Relaxed surfaces of SnOCa3 (Pm-3m)

Miller indices refer to the conventional cell with roughly a = 4.8 Å. A slab's termination, or an adsorbate's site, needn't be the most stable one. Unless it was free, the lattice is the bulk crystal's, which may come from another functional.

A (110) slab (15 Ca, 5 O and 5 Sn atoms), relaxed in r2SCAN+rVV10:
25
Lattice="4.7979 0 0 0 6.7853 0 0 0 31.9833" pbc="T T F"
Ca 2.399 4.761 7.872
Ca 0 0.097 9.193
O 2.399 6.591 9.23
Sn 0 3.47 9.267
Ca 2.399 1.78 10.704
Ca 2.399 5.19 11.046
Sn 0 0.064 12.593
Ca 0 3.398 12.605
O 2.399 3.416 12.62
Ca 2.399 1.706 14.255
Ca 2.399 5.094 14.329
O 2.399 0.022 15.992
Ca 0 0.052 15.992
Sn 0 3.43 15.992
Ca 2.399 1.706 17.728
Ca 2.399 5.094 17.655
Sn 0 0.064 19.391
Ca 0 3.398 19.378
O 2.399 3.416 19.364
Ca 2.399 5.19 20.938
Ca 2.399 1.78 21.28
Sn 0 3.47 22.717
Ca 0 0.097 22.79
O 2.399 6.591 22.753
Ca 2.399 4.761 24.112

A (211) slab (18 Ca, 6 O and 6 Sn atoms), relaxed in r2SCAN+rVV10:
30
Lattice="6.7853 0 0 0 8.3103 0 0 0 26.7725" pbc="T T F"
Ca 0.794 0.061 7.526
Sn 6.658 2.867 8.497
Ca 3.358 2.577 8.587
O 6.68 6.935 8.767
Ca 4.969 5.641 9.289
Ca 1.433 5.523 9.541
O 3.257 4.137 10.349
Sn 3.118 8.272 10.388
Ca 6.455 0.042 10.494
Ca 1.541 2.74 11.438
Ca 4.969 2.875 11.457
Ca 3.246 5.565 12.343
O 6.578 1.409 12.462
Sn 6.596 5.546 12.457
Ca 4.839 0.052 13.406
Ca 1.446 8.258 13.366
Sn 3.204 2.765 14.316
O 3.186 6.901 14.31
Ca 6.639 2.745 14.43
Ca 1.576 5.435 15.315
Ca 4.934 5.57 15.335
Ca 3.062 8.268 16.279
Sn 6.511 0.038 16.384
O 6.65 4.173 16.424
Ca 4.825 2.788 17.231
Ca 1.576 2.67 17.484
O 3.287 1.376 18.006
Ca 6.75 5.733 18.186
Sn 3.265 5.443 18.276
Ca 4.187 8.25 19.246

A (100) slab (9 Ca, 3 O and 3 Sn atoms), relaxed in r2SCAN+rVV10 with the first 5 atoms held:
15
Lattice="4.7979 0 0 0 4.7979 0 0 0 27.0149" pbc="T T F"
Sn 0 0 12.308
Ca 2.399 2.399 12.308
Ca 2.399 0 14.707
Ca 0 2.399 14.707
O 2.399 2.399 14.707
Ca 2.399 2.399 7.357
Sn 0 0 7.66
Ca 2.399 0 9.888
Ca 0 2.399 9.888
O 2.399 2.399 9.93
Sn 0 0 17.149
Ca 2.399 2.399 17.103
O 2.399 2.399 19.397
Ca 2.399 0 19.526
Ca 0 2.399 19.526

A (100) slab (18 Ca, 6 O and 6 Sn atoms), relaxed in r2SCAN+rVV10:
30
Lattice="4.7979 0 0 0 9.5959 0 0 0 29.4138" pbc="T T F"
Ca 0 1.993 7.672
O 2.399 2.491 7.658
Ca 2.399 4.602 7.707
Sn 0 4.86 9.78
Ca 2.399 2.164 9.919
Ca 2.399 7.5 9.87
Sn 0 0.024 10.127
Ca 2.399 4.84 12.187
Ca 0 2.448 12.327
O 2.399 2.448 12.346
Ca 0 7.236 12.283
O 2.399 7.239 12.279
Ca 2.399 0.042 12.421
Sn 0 4.845 14.63
Ca 2.399 2.442 14.719
Ca 2.399 7.24 14.695
Sn 0 0.047 14.784
Ca 2.399 4.84 16.993
Ca 0 2.438 17.131
O 2.399 2.441 17.135
Ca 0 7.246 17.087
O 2.399 7.246 17.067
Ca 2.399 0.042 17.226
Sn 0 4.822 19.287
Ca 2.399 2.702 19.544
Ca 2.399 6.962 19.495
Sn 0 0.062 19.634
Ca 0 6.791 21.742
Ca 2.399 9.4 21.707
O 2.399 7.289 21.756

A (210) slab (36 Ca, 12 O and 12 Sn atoms), relaxed in r2SCAN+rVV10:
60
Lattice="9.5959 0 0 0 10.7285 0 0 0 27.8942" pbc="T T F"
Sn 9.549 0.034 7.707
Ca 2.396 5.345 7.791
Ca 9.234 3.2 8.251
Ca 7.48 8.364 8.5
Ca 2.178 8.704 8.604
O 2.573 3.4 8.68
Ca 4.957 3.376 8.656
O 7.141 3.111 8.857
Ca 2.241 1.27 9.528
Sn 4.766 6.579 9.531
Ca 7.288 1.057 9.693
Sn 0.089 6.399 9.692
Ca 7.286 4.408 10.646
O 7.187 9.608 10.734
O 2.412 9.68 10.704
Ca 2.339 4.261 10.803
Ca 4.8 9.626 10.771
Ca 9.594 9.693 10.802
Sn 4.793 2.126 11.737
Ca 2.405 7.515 11.791
Ca 7.203 7.522 11.81
Sn 0.003 2.172 11.88
Ca 2.401 0.043 12.837
Ca 0.003 5.374 12.912
O 2.409 5.374 12.91
Ca 4.808 5.361 12.852
O 7.202 5.389 12.876
Ca 7.201 10.716 12.886
Ca 7.199 3.214 13.878
Sn 4.801 8.584 13.928
Ca 2.401 3.223 14.016
Sn 0.003 8.581 13.966
O 2.404 1.048 15.019
Ca 0.01 1.076 15.042
Ca 4.801 1.063 14.982
O 7.207 1.063 14.984
Ca 2.404 6.45 15.009
Ca 7.199 6.394 15.057
Sn 4.801 4.265 16.015
Ca 2.405 9.643 16.084
Ca 7.203 9.651 16.103
Sn 9.591 4.311 16.157
Ca 7.137 2.176 17.091
Ca 0.002 7.54 17.123
Ca 4.796 7.473 17.092
Ca 2.488 2.03 17.248
O 7.21 7.485 17.191
O 2.389 7.557 17.16
Sn 4.887 0.038 18.202
Ca 2.49 5.38 18.201
Ca 7.039 5.167 18.366
Sn 9.564 10.587 18.363
O 2.343 3.326 19.038
O 7.371 3.037 19.214
Ca 0.159 3.061 19.239
Ca 6.976 8.462 19.291
Ca 2.682 8.801 19.394
Ca 4.436 3.237 19.643
Ca 7.194 1.092 20.103
Sn 4.751 6.404 20.188

A (310) slab (42 Ca, 14 O and 14 Sn atoms), relaxed in r2SCAN+rVV10:
70
Lattice="9.5959 0 0 0 15.1724 0 0 0 25.6407" pbc="T T F"
Ca 2.399 12.496 7.532
Ca 2.399 5.232 7.817
Ca 4.992 3.137 8.334
Ca 9.402 3.137 8.334
O 2.399 3.12 8.389
Sn 0.016 10.695 8.45
Sn 4.782 10.695 8.45
O 7.197 2.801 8.511
Ca 7.197 8.349 8.823
Ca 2.399 0.84 9.004
Ca 2.399 8.546 8.963
Ca 7.197 0.684 9.141
O 2.399 13.697 9.712
Sn 0.044 6.077 9.758
Sn 4.754 6.077 9.758
Ca 4.842 13.6 9.815
Ca 9.552 13.6 9.815
O 7.197 13.745 9.994
Ca 7.197 11.423 10.405
Ca 7.197 3.884 10.515
Ca 2.399 3.73 10.638
Ca 2.399 11.419 10.63
Ca 4.825 9.104 11.247
Ca 9.569 9.104 11.247
Sn 0.012 1.501 11.293
Sn 4.786 1.501 11.293
O 2.399 9.09 11.273
O 7.197 9.078 11.266
Ca 2.399 6.833 12.025
Ca 7.197 6.853 11.97
Ca 2.399 14.428 12.082
Ca 7.197 14.414 12.133
Ca 0 4.552 12.82
Ca 4.798 4.552 12.82
O 7.197 4.575 12.786
Sn 0 12.138 12.82
Sn 4.798 12.138 12.82
O 2.399 4.528 12.854
Ca 2.399 9.862 13.508
Ca 7.197 2.271 13.616
Ca 7.197 9.848 13.559
Ca 2.399 2.25 13.671
Sn 4.809 7.602 14.347
Sn 9.584 7.602 14.347
Ca 0.027 -0.001 14.394
O 2.399 0.026 14.375
Ca 4.771 -0.001 14.394
O 7.197 0.013 14.368
Ca 7.197 5.373 15.003
Ca 7.197 12.857 15.011
Ca 2.399 5.22 15.126
Ca 2.399 12.853 15.235
O 2.399 10.531 15.647
Ca 0.044 10.676 15.826
Ca 4.754 10.676 15.826
Sn 4.842 3.026 15.882
Sn 9.552 3.026 15.882
O 7.197 10.579 15.929
Ca 2.399 8.419 16.499
Ca 7.197 8.263 16.636
Ca 7.197 0.557 16.678
Ca 2.399 0.754 16.818
O 2.399 6.303 17.13
Sn 4.814 13.581 17.191
Sn 9.58 13.581 17.191
Ca 0.194 5.966 17.307
Ca 4.604 5.966 17.307
O 7.197 5.984 17.251
Ca 7.197 3.871 17.824
Ca 7.197 11.78 18.109

A (311) slab (48 Ca, 16 O and 16 Sn atoms), relaxed in r2SCAN+rVV10:
80
Lattice="11.7525 0 0 -3.9175 12.9929 0 0 0 26.5931" pbc="T T F"
O 5.481 12.28 7.787
Ca 0.691 3.78 8.186
Ca -1.256 10.225 8.207
Sn 2.195 0.651 8.278
Sn 0.127 7.133 8.344
Ca 7.949 0.651 8.398
Ca 6.9 3.7 8.44
Ca 5.822 7.223 8.444
Ca 5.015 10.348 8.402
O 5.992 1.825 9.142
O 4.017 8.282 9.135
Ca 7.13 12.776 9.06
Ca 3.912 2.881 9.625
Ca 2.873 6.256 9.625
Ca 9.093 6.288 9.567
Sn 9.745 3.001 9.707
Ca 1.944 9.359 9.679
Sn 7.806 9.378 9.711
Ca 0.936 12.769 9.681
O 1.975 4.138 10.318
O -0.001 10.631 10.323
Ca 0.999 2.045 11.094
Sn 5.894 5.322 11.068
Ca -1.961 11.834 11.098
Sn 3.832 11.785 11.145
Ca 0.05 5.325 11.168
Ca -0.94 8.584 11.172
Ca 6.796 2.001 11.272
Ca 4.796 8.582 11.271
O 0.049 0.012 11.859
O -1.954 6.5 11.858
Ca 9.813 1.139 12.416
Ca 6.838 10.968 12.415
Ca 2.983 4.428 12.531
Ca 8.809 4.426 12.495
Ca 7.819 7.675 12.494
Sn 3.919 1.188 12.619
Sn 1.957 7.672 12.631
Ca 0.991 10.945 12.575
O 7.843 2.356 13.298
O 5.868 8.865 13.295
Ca 0.968 0.277 14.018
Sn 0.001 3.55 13.962
Sn -1.96 10.033 13.974
Ca 5.892 3.546 14.099
Ca -1.025 6.793 14.062
Ca 4.902 6.795 14.099
Ca 6.873 0.253 14.178
Ca 3.899 10.082 14.177
O 3.913 4.721 14.735
O 1.91 11.209 14.734
Ca 8.915 2.639 15.322
Ca 6.915 9.22 15.321
Ca 2.898 2.637 15.421
Ca 1.909 5.896 15.425
Sn 5.962 12.429 15.448
Sn 7.817 5.899 15.525
Ca 0.96 9.176 15.499
Ca 0.002 12.38 15.495
O 1.96 0.591 16.271
O -0.016 7.083 16.275
Sn 5.905 1.844 16.882
Ca 0.014 1.862 16.914
Sn 3.967 8.22 16.886
Ca -2.895 11.445 16.912
Ca 4.618 4.933 17.027
Ca -0.914 4.965 16.968
Ca -1.954 8.34 16.968
O 9.694 2.939 17.458
O 7.72 9.397 17.451
Ca 2.664 11.438 17.533
Ca 7.889 3.998 18.149
Ca 8.696 0.873 18.191
Sn 1.832 4.088 18.25
Ca 6.812 7.522 18.153
Ca 5.762 10.57 18.195
Sn -0.236 10.571 18.315
Ca 3.215 0.997 18.386
Ca 1.268 7.441 18.407
O 4.313 11.934 18.806
